Relaxed structures from a DFT study of the reaction NH3(g) → NH2* + H* (dissociative adsorption) at two bonded surface atoms (bare Si and bare Si) on otherwise H-covered Si(110)

They can include metastable forms and reference structures, such as a clean host or a free molecule. Learned potentials proposed many of the starting structures, and made any amorphous part.

A slab (H25NSi60), relaxed in r2SCAN+rVV10 with the first 24 atoms held:
86
Lattice="11.5311 0 0 0 10.8716 0 0 0 25" pbc="T T F"
H 0 0.499 6
H 3.844 0.499 6
H 7.687 0.499 6
H 1.922 3.578 6
H 5.766 3.578 6
H 9.609 3.578 6
H 0 5.934 6
H 3.844 5.934 6
H 7.687 5.934 6
H 1.922 9.014 6
H 5.766 9.014 6
H 9.609 9.014 6
Si 0 1.359 7.217
Si 3.844 1.359 7.217
Si 7.687 1.359 7.217
Si 1.922 2.718 7.217
Si 5.766 2.718 7.217
Si 9.609 2.718 7.217
Si 0 6.795 7.217
Si 3.844 6.795 7.217
Si 7.687 6.795 7.217
Si 1.922 8.154 7.217
Si 5.766 8.154 7.217
Si 9.609 8.154 7.217
Si 7.687 0.003 9.131
Si 1.923 4.08 9.127
Si 5.766 4.073 9.137
Si 9.608 4.077 9.131
Si 3.847 5.433 9.129
Si 7.685 5.433 9.129
Si 11.529 5.434 9.129
Si 1.921 9.513 9.13
Si 5.768 9.514 9.129
Si 9.605 9.513 9.131
Si 3.845 10.869 9.125
Si 11.529 10.87 9.13
Si 3.854 1.372 11.03
Si 7.679 1.362 11.048
Si 11.528 1.366 11.043
Si 1.922 2.719 11.044
Si 11.525 6.796 11.046
Si 1.924 8.144 11.043
Si 5.769 8.144 11.041
Si 5.77 2.739 11.077
Si 9.603 2.72 11.052
Si 3.848 6.787 11.052
Si 7.686 6.78 11.057
Si 9.602 8.151 11.05
Si 1.919 9.523 12.95
Si 5.783 9.519 12.948
Si 3.853 10.867 12.938
Si 7.688 0.028 12.982
Si 11.525 0 12.956
Si 1.923 4.098 12.953
Si 9.601 4.07 12.982
Si 3.87 5.42 12.967
Si 7.662 5.411 12.975
Si 11.519 5.435 12.964
Si 9.597 9.522 12.963
Si 5.761 4.014 13.064
Si 3.974 1.541 14.7
Si 1.933 2.706 14.843
Si 1.92 8.136 14.843
Si 5.774 8.128 14.845
Si 7.584 1.429 14.869
Si 11.528 1.367 14.863
Si 9.579 2.687 14.887
Si 3.843 6.797 14.873
Si 7.699 6.79 14.88
Si 11.52 6.806 14.874
Si 9.604 8.156 14.873
Si 5.779 2.938 15.176
H 0.038 0.487 16.076
H 7.652 0.506 16.055
H 1.97 3.555 16.078
H 9.617 3.57 16.094
H 0.01 5.944 16.096
H 7.692 5.949 16.114
H 3.83 5.96 16.111
H 1.919 9.015 16.07
H 5.777 9.005 16.073
H 9.606 9.021 16.093
N 3.905 0.359 16.247
H 3.072 10.637 16.254
H 4.716 10.604 16.252
H 3.929 0.906 17.106
